Relaxed structures: Cmcm Y3Ge4(001) on P63/mmc C(0001)

3 cells of Y3Ge4(001) on 13 of C(0001), with [100] along [1-100]; the film is strained by +4.6% and +0.1% in the plane and −1.5% along its normal. The learned potential PET-MAD placed the film on the substrate, for up to three pairs of terminations. DFT then relaxed up to 6 Å on each side of the interface, with the rest of the substrate held and the rest of the film rigid, and the same atoms of each slab alone.

The interface (104 C, 24 Ge and 18 Y atoms), relaxed in r2SCAN+rVV10:
146
Lattice="0 4.2539 0 -15.964 -2.1269 0 0 0 40.32" pbc="T T F"
C -13.527 -0.713 7.405
C -11.071 -0.713 7.405
C -8.615 -0.713 7.405
C -6.159 -0.713 7.405
C -14.755 -0.005 7.405
C -12.299 -0.005 7.405
C -9.843 -0.005 7.405
C -7.387 -0.005 7.405
C -4.931 -0.005 7.405
C -2.475 -0.005 7.405
C -14.755 1.414 7.405
C -12.299 1.414 7.405
C -9.843 1.413 7.405
C -7.387 1.414 7.405
C -4.931 1.413 7.405
C -2.475 1.413 7.405
C -0.019 1.413 7.405
C -13.527 2.122 7.405
C -11.071 2.122 7.405
C -8.615 2.122 7.405
C -6.159 2.122 7.405
C -3.703 2.122 7.405
C -1.247 2.122 7.405
C -3.703 3.541 7.405
C -1.247 3.541 7.405
C -0.019 4.249 7.405
C -14.742 -1.42 10.909
C -12.286 -1.42 10.909
C -14.742 -0.002 10.909
C -12.286 -0.002 10.909
C -9.83 -0.002 10.909
C -7.374 -0.002 10.909
C -4.918 -0.002 10.909
C -2.462 -0.002 10.909
C -13.514 0.707 10.909
C -11.058 0.707 10.909
C -8.602 0.707 10.909
C -6.146 0.707 10.909
C -3.69 0.707 10.909
C -1.234 0.707 10.909
C -13.514 2.125 10.909
C -11.058 2.125 10.909
C -8.602 2.125 10.909
C -6.146 2.125 10.909
C -3.69 2.125 10.909
C -1.234 2.125 10.909
C -9.83 2.834 10.909
C -7.374 2.834 10.909
C -4.918 2.834 10.909
C -2.462 2.834 10.909
C -0.006 2.834 10.909
C -0.006 4.252 10.909
C -15.959 -2.1 14.301
C -15.96 -0.683 14.302
C -13.504 -0.681 14.304
C -11.047 -0.682 14.295
C -8.591 -0.681 14.308
C -6.135 -0.682 14.32
C -14.732 0.027 14.305
C -12.275 0.028 14.304
C -9.82 0.029 14.299
C -7.363 0.028 14.316
C -4.907 0.029 14.327
C -2.45 0.028 14.314
C -14.732 1.444 14.302
C -12.277 1.446 14.3
C -9.819 1.446 14.302
C -7.363 1.445 14.315
C -4.907 1.446 14.323
C -2.45 1.444 14.315
C -13.505 2.156 14.306
C -11.048 2.155 14.299
C -8.591 2.156 14.304
C -6.135 2.155 14.324
C -3.678 2.155 14.322
C -1.222 2.155 14.304
C -3.679 3.572 14.324
C -1.223 3.571 14.307
C -9.842 0.023 17.609
C -0.011 0.022 17.623
C -11.059 0.735 17.617
C -1.224 0.734 17.629
C -11.059 2.152 17.618
C -1.229 2.153 17.632
C -9.839 2.858 17.603
C -0.012 2.859 17.62
C -14.743 -1.397 17.677
C -12.284 -1.395 17.696
C -14.746 0.022 17.677
C -12.287 0.026 17.692
C -7.379 0.023 17.695
C -4.922 0.026 17.735
C -2.454 0.031 17.686
C -13.516 0.731 17.738
C -8.609 0.73 17.654
C -6.157 0.734 17.7
C -3.687 0.731 17.736
C -6.153 2.15 17.701
C -13.512 2.154 17.739
C -8.609 2.153 17.653
C -3.69 2.155 17.736
C -7.377 2.855 17.694
C -4.921 2.862 17.736
C -2.458 2.859 17.686
Y -3.566 3.57 20.192
Y -13.843 -0.69 20.279
Y -8.701 1.44 20.513
Ge -15.908 1.439 20.664
Ge -10.707 -0.685 20.769
Ge -5.51 1.442 20.772
Ge -14.394 1.44 22.619
Ge -3.78 1.442 22.574
Y -0.831 1.44 22.593
Ge -9.108 -0.687 22.679
Y -6.182 -0.687 22.74
Y -11.498 1.439 22.748
Ge -0.101 3.564 24.619
Ge -10.74 -0.688 24.698
Ge -5.395 1.438 24.668
Y -13.828 -0.687 24.814
Y -8.493 1.44 24.835
Y -3.159 3.568 24.802
Ge -6.67 -0.678 26.176
Ge -11.991 1.449 26.176
Ge -1.348 1.449 26.176
Y -10.206 -0.702 27.551
Y -15.527 1.425 27.551
Y -4.885 1.425 27.551
Ge -13.284 -0.692 27.709
Ge -7.963 1.435 27.709
Ge -2.641 3.562 27.709
Y -7.202 -0.695 29.621
Y -12.523 1.432 29.621
Y -1.88 1.432 29.621
Ge -14.962 -0.698 29.732
Ge -9.64 1.429 29.732
Ge -4.319 3.556 29.732
Ge -13.273 -0.697 31.646
Ge -7.952 1.43 31.646
Ge -2.63 3.557 31.646
Y -10.243 -0.698 31.828
Y -15.564 1.429 31.828
Y -4.921 1.429 31.828
Ge -7.285 -0.697 32.907
Ge -12.607 1.43 32.907
Ge -1.964 1.43 32.907

The strained slab of Cmcm Y3Ge4(001) alone (24 Ge and 18 Y atoms), relaxed in r2SCAN+rVV10:
42
Lattice="0 4.2539 0 -15.964 -2.1269 0 0 0 25.6" pbc="T T F"
Y -13.967 -0.686 6.722
Ge -10.735 -0.687 6.664
Y -8.647 1.441 6.722
Ge -5.413 1.439 6.664
Y -3.325 3.568 6.722
Ge -0.091 3.566 6.663
Ge -9.168 -0.684 8.676
Y -6.228 -0.686 8.716
Ge -14.489 1.443 8.676
Y -11.55 1.441 8.717
Ge -3.847 1.443 8.676
Y -0.907 1.441 8.715
Ge -10.837 -0.689 10.706
Ge -5.516 1.438 10.705
Ge -0.195 3.565 10.705
Y -13.917 -0.684 10.845
Y -8.595 1.442 10.845
Y -3.274 3.569 10.845
Ge -6.771 -0.678 12.196
Ge -12.092 1.449 12.196
Ge -1.45 1.449 12.196
Y -10.307 -0.703 13.57
Y -15.629 1.424 13.57
Y -4.986 1.424 13.57
Ge -13.385 -0.693 13.729
Ge -8.064 1.434 13.729
Ge -2.743 3.561 13.729
Y -7.303 -0.696 15.641
Y -12.624 1.431 15.641
Y -1.982 1.431 15.641
Ge -15.063 -0.698 15.752
Ge -9.742 1.429 15.752
Ge -4.42 3.556 15.752
Ge -13.374 -0.697 17.666
Ge -8.053 1.43 17.666
Ge -2.732 3.557 17.666
Y -10.344 -0.698 17.848
Y -15.665 1.429 17.848
Y -5.023 1.429 17.848
Ge -7.386 -0.697 18.926
Ge -12.708 1.43 18.926
Ge -2.065 1.43 18.926

The interface (104 C, 24 Ge and 18 Y atoms), relaxed in r2SCAN+rVV10:
146
Lattice="0 4.2539 0 -15.964 -2.1269 0 0 0 40.32" pbc="T T F"
C -13.527 -0.713 7.111
C -11.071 -0.713 7.111
C -8.615 -0.713 7.111
C -6.159 -0.713 7.111
C -14.755 -0.005 7.111
C -12.299 -0.005 7.111
C -9.843 -0.005 7.111
C -7.387 -0.005 7.111
C -4.931 -0.005 7.111
C -2.475 -0.005 7.111
C -14.755 1.414 7.111
C -12.299 1.414 7.111
C -9.843 1.413 7.111
C -7.387 1.414 7.111
C -4.931 1.413 7.111
C -2.475 1.413 7.111
C -0.019 1.413 7.111
C -13.527 2.122 7.111
C -11.071 2.122 7.111
C -8.615 2.122 7.111
C -6.159 2.122 7.111
C -3.703 2.122 7.111
C -1.247 2.122 7.111
C -3.703 3.541 7.111
C -1.247 3.541 7.111
C -0.019 4.249 7.111
C -14.742 -1.42 10.614
C -12.286 -1.42 10.614
C -14.742 -0.002 10.614
C -12.286 -0.002 10.614
C -9.83 -0.002 10.614
C -7.374 -0.002 10.614
C -4.918 -0.002 10.614
C -2.462 -0.002 10.614
C -13.514 0.707 10.614
C -11.058 0.707 10.614
C -8.602 0.707 10.614
C -6.146 0.707 10.614
C -3.69 0.707 10.614
C -1.234 0.707 10.614
C -13.514 2.125 10.614
C -11.058 2.125 10.614
C -8.602 2.125 10.614
C -6.146 2.125 10.614
C -3.69 2.125 10.614
C -1.234 2.125 10.614
C -9.83 2.834 10.614
C -7.374 2.834 10.614
C -4.918 2.834 10.614
C -2.462 2.834 10.614
C -0.006 2.834 10.614
C -0.006 4.252 10.614
C -15.91 -1.956 14.023
C -15.909 -0.54 14.022
C -13.454 -0.542 14.018
C -10.998 -0.543 14.016
C -8.541 -0.542 14.016
C -6.086 -0.54 14.021
C -14.681 0.17 14.019
C -12.225 0.168 14.016
C -9.77 0.168 14.016
C -7.314 0.171 14.018
C -4.858 0.17 14.022
C -2.401 0.172 14.025
C -14.682 1.587 14.021
C -12.225 1.584 14.018
C -9.769 1.584 14.015
C -7.313 1.587 14.018
C -4.857 1.587 14.023
C -2.401 1.588 14.025
C -13.453 2.295 14.02
C -10.997 2.295 14.017
C -8.542 2.296 14.016
C -6.085 2.298 14.021
C -3.629 2.299 14.025
C -1.173 2.298 14.024
C -3.629 3.715 14.024
C -1.174 3.715 14.024
C -15.903 -2.001 17.432
C -14.676 -1.29 17.42
C -12.218 -1.294 17.423
C -9.76 -1.301 17.41
C -14.673 0.126 17.417
C -12.221 0.123 17.411
C -9.762 0.116 17.406
C -7.307 0.117 17.415
C -4.851 0.117 17.413
C -2.394 0.123 17.413
C -15.901 0.835 17.426
C -13.447 0.837 17.412
C -10.99 0.83 17.419
C -8.534 0.828 17.396
C -6.079 0.828 17.424
C -3.625 0.829 17.406
C -1.168 0.836 17.435
C -10.991 2.247 17.425
C -8.532 2.244 17.401
C -6.079 2.245 17.429
C -3.622 2.246 17.414
C -13.449 2.253 17.419
C -1.167 2.253 17.428
C -7.306 2.956 17.411
C -4.851 2.955 17.42
C -2.396 2.96 17.418
Ge -14.097 -0.515 20.828
Ge -8.8 1.612 20.844
Ge -3.475 3.737 20.84
Ge -7.711 -0.509 21.831
Ge -13.04 1.618 21.847
Ge -2.391 1.617 21.831
Y -10.862 -0.509 21.867
Y -5.541 1.614 21.863
Y -0.215 3.743 21.855
Ge -6.201 -0.506 23.938
Ge -11.52 1.622 23.94
Ge -0.88 1.621 23.933
Y -13.922 -0.512 24.049
Y -8.599 1.615 24.049
Y -3.278 3.741 24.047
Ge -7.822 -0.511 25.94
Ge -13.144 1.616 25.94
Ge -2.501 1.616 25.94
Y -10.905 -0.502 26.099
Y -5.584 1.625 26.099
Y -0.262 3.752 26.099
Ge -14.431 -0.515 27.461
Ge -9.109 1.612 27.461
Ge -3.788 3.739 27.461
Y -7.323 -0.513 28.837
Y -12.645 1.613 28.837
Y -2.002 1.613 28.837
Ge -10.402 -0.514 28.972
Ge -15.723 1.613 28.972
Ge -5.08 1.613 28.972
Y -15.004 -0.514 30.963
Ge -12.066 -0.516 30.992
Y -4.361 -0.514 30.963
Y -9.683 1.613 30.963
Ge -6.745 1.611 30.992
Ge -1.423 3.738 30.992
Ge -10.469 -0.512 33.001
Y -7.262 -0.516 32.963
Ge -15.79 1.615 33.001
Y -12.583 1.611 32.963
Ge -5.147 1.615 33.001
Y -1.94 1.611 32.963

The strained slab of Cmcm Y3Ge4(001) alone (24 Ge and 18 Y atoms), relaxed in r2SCAN+rVV10:
42
Lattice="0 4.2539 0 -15.964 -2.1269 0 0 0 25.6" pbc="T T F"
Ge -13.848 -0.542 6.662
Ge -8.527 1.585 6.662
Ge -3.205 3.712 6.662
Y -10.879 -0.543 7.759
Y -5.557 1.584 7.759
Y -0.236 3.711 7.759
Ge -7.853 -0.542 7.95
Ge -13.174 1.585 7.95
Ge -2.531 1.585 7.95
Ge -6.201 -0.54 9.826
Ge -11.523 1.587 9.826
Ge -0.88 1.587 9.826
Y -13.933 -0.543 9.986
Y -8.612 1.584 9.986
Y -3.291 3.711 9.986
Ge -7.849 -0.547 11.871
Ge -13.17 1.58 11.871
Ge -2.528 1.58 11.871
Y -10.932 -0.538 12.03
Y -5.61 1.589 12.03
Y -0.289 3.716 12.03
Ge -14.457 -0.551 13.392
Ge -9.136 1.576 13.392
Ge -3.815 3.703 13.392
Y -7.35 -0.549 14.768
Y -12.671 1.578 14.768
Y -2.029 1.578 14.768
Ge -10.429 -0.55 14.904
Ge -15.75 1.577 14.904
Ge -5.107 1.577 14.904
Ge -12.093 -0.552 16.923
Y -15.031 -0.549 16.894
Y -4.388 -0.549 16.894
Y -9.709 1.578 16.894
Ge -6.771 1.575 16.923
Ge -1.45 3.702 16.923
Y -7.288 -0.552 18.894
Ge -10.495 -0.548 18.932
Ge -15.817 1.579 18.932
Y -12.61 1.575 18.894
Ge -5.174 1.579 18.932
Y -1.967 1.575 18.894

The interface (104 C, 24 Ge and 18 Y atoms), relaxed in r2SCAN+rVV10:
146
Lattice="0 4.2539 0 -15.964 -2.1269 0 0 0 40.32" pbc="T T F"
C -13.527 -0.713 7.138
C -11.071 -0.713 7.138
C -8.615 -0.713 7.138
C -6.159 -0.713 7.138
C -14.755 -0.005 7.138
C -12.299 -0.005 7.138
C -9.843 -0.005 7.138
C -7.387 -0.005 7.138
C -4.931 -0.005 7.138
C -2.475 -0.005 7.138
C -14.755 1.414 7.138
C -12.299 1.414 7.138
C -9.843 1.413 7.138
C -7.387 1.414 7.138
C -4.931 1.413 7.138
C -2.475 1.413 7.138
C -0.019 1.413 7.138
C -13.527 2.122 7.138
C -11.071 2.122 7.138
C -8.615 2.122 7.138
C -6.159 2.122 7.138
C -3.703 2.122 7.138
C -1.247 2.122 7.138
C -3.703 3.541 7.138
C -1.247 3.541 7.138
C -0.019 4.249 7.138
C -14.742 -1.42 10.642
C -12.286 -1.42 10.642
C -14.742 -0.002 10.642
C -12.286 -0.002 10.642
C -9.83 -0.002 10.642
C -7.374 -0.002 10.642
C -4.918 -0.002 10.642
C -2.462 -0.002 10.642
C -13.514 0.707 10.642
C -11.058 0.707 10.642
C -8.602 0.707 10.642
C -6.146 0.707 10.642
C -3.69 0.707 10.642
C -1.234 0.707 10.642
C -13.514 2.125 10.642
C -11.058 2.125 10.642
C -8.602 2.125 10.642
C -6.146 2.125 10.642
C -3.69 2.125 10.642
C -1.234 2.125 10.642
C -9.83 2.834 10.642
C -7.374 2.834 10.642
C -4.918 2.834 10.642
C -2.462 2.834 10.642
C -0.006 2.834 10.642
C -0.006 4.252 10.642
C -8.586 -0.734 14.047
C -7.358 -0.024 14.048
C -3.673 3.52 14.05
C -15.954 -0.736 14.055
C -13.499 -0.735 14.055
C -11.043 -0.736 14.052
C -6.129 -0.734 14.051
C -14.727 -0.025 14.054
C -12.27 -0.023 14.051
C -9.815 -0.024 14.052
C -4.901 -0.023 14.051
C -2.445 -0.023 14.054
C -14.726 1.391 14.053
C -12.268 1.393 14.055
C -9.813 1.393 14.053
C -7.358 1.393 14.054
C -4.902 1.394 14.052
C -2.447 1.393 14.057
C -15.951 2.103 14.054
C -13.497 2.101 14.056
C -11.04 2.102 14.052
C -8.586 2.105 14.056
C -6.13 2.104 14.054
C -3.675 2.104 14.055
C -1.217 2.104 14.052
C -1.216 3.522 14.053
C -14.679 -1.507 17.43
C -14.683 -0.09 17.435
C -9.771 -0.09 17.427
C -7.314 -0.09 17.45
C -4.856 -0.091 17.441
C -13.457 0.621 17.444
C -10.999 0.622 17.434
C -8.543 0.619 17.435
C -3.629 0.622 17.448
C -15.907 2.037 17.446
C -13.454 2.035 17.444
C -10.998 2.038 17.441
C -8.544 2.034 17.434
C -3.633 2.036 17.449
C -9.77 2.747 17.425
C -7.317 2.747 17.447
C -4.86 2.746 17.444
C -12.228 -1.507 17.456
C -12.227 -0.088 17.45
C -2.401 -0.088 17.459
C -15.913 0.62 17.455
C -6.085 0.618 17.455
C -1.172 0.619 17.457
C -6.088 2.035 17.459
C -1.177 2.035 17.463
C -2.405 2.748 17.461
Ge -14.889 -0.872 20.902
Ge -9.571 1.255 20.908
Ge -4.243 3.38 20.912
Y -11.713 -0.872 21.335
Y -6.39 1.255 21.337
Y -1.073 3.382 21.327
Ge -8.514 -0.874 22.083
Ge -13.839 1.254 22.078
Ge -3.187 1.253 22.096
Y -15.173 -0.873 23.98
Y -9.849 1.254 23.982
Y -4.527 3.381 23.985
Ge -12.059 -0.862 24.192
Ge -6.736 1.265 24.193
Ge -1.415 3.392 24.19
Ge -10.428 -0.882 26.089
Y -7.529 -0.862 26.088
Ge -15.749 1.245 26.089
Ge -5.106 1.245 26.089
Y -12.851 1.265 26.088
Y -2.208 1.265 26.088
Ge -12.08 -0.854 28.06
Ge -6.758 1.274 28.06
Ge -1.437 3.4 28.06
Y -15.162 -0.862 28.22
Y -9.841 1.265 28.22
Y -4.52 3.392 28.22
Ge -8.079 -0.862 29.617
Ge -13.4 1.265 29.617
Ge -2.757 1.265 29.617
Y -11.619 -0.862 30.977
Y -6.298 1.265 30.977
Y -0.976 3.392 30.977
Ge -14.698 -0.86 31.114
Ge -9.377 1.267 31.114
Ge -4.056 3.394 31.114
Y -8.668 -0.859 33.046
Y -13.99 1.268 33.046
Y -3.347 1.268 33.046
Ge -10.871 1.266 33.148
Ge -0.229 1.266 33.148
Ge -5.55 3.392 33.148

The strained slab of Cmcm Y3Ge4(001) alone (24 Ge and 18 Y atoms), relaxed in r2SCAN+rVV10:
42
Lattice="0 4.2539 0 -15.964 -2.1269 0 0 0 25.6" pbc="T T F"
Ge -14.894 -0.863 6.655
Ge -9.574 1.264 6.651
Ge -4.253 3.392 6.657
Y -11.726 -0.863 7.129
Y -6.404 1.265 7.131
Y -1.083 3.393 7.13
Ge -8.535 -0.864 7.856
Ge -13.854 1.262 7.862
Ge -3.211 1.263 7.862
Y -9.841 1.263 9.75
Y -15.162 -0.864 9.751
Y -4.519 3.39 9.752
Ge -12.048 -0.854 9.981
Ge -6.727 1.274 9.982
Ge -1.405 3.399 9.981
Ge -10.408 -0.873 11.871
Y -7.51 -0.854 11.87
Ge -15.729 1.254 11.871
Y -12.831 1.273 11.87
Ge -5.087 1.254 11.871
Y -2.188 1.273 11.87
Ge -12.06 -0.845 13.842
Ge -6.739 1.282 13.842
Ge -1.417 3.409 13.842
Y -15.143 -0.853 14.001
Y -9.821 1.274 14.001
Y -4.5 3.401 14.001
Ge -8.059 -0.854 15.399
Ge -13.38 1.273 15.399
Ge -2.737 1.273 15.399
Y -11.599 -0.853 16.759
Y -6.278 1.274 16.759
Y -0.957 3.401 16.759
Ge -14.679 -0.851 16.896
Ge -9.357 1.276 16.896
Ge -4.036 3.403 16.896
Y -8.648 -0.85 18.828
Y -13.97 1.277 18.828
Y -3.327 1.277 18.828
Ge -10.852 1.274 18.93
Ge -0.209 1.274 18.93
Ge -5.53 3.401 18.93
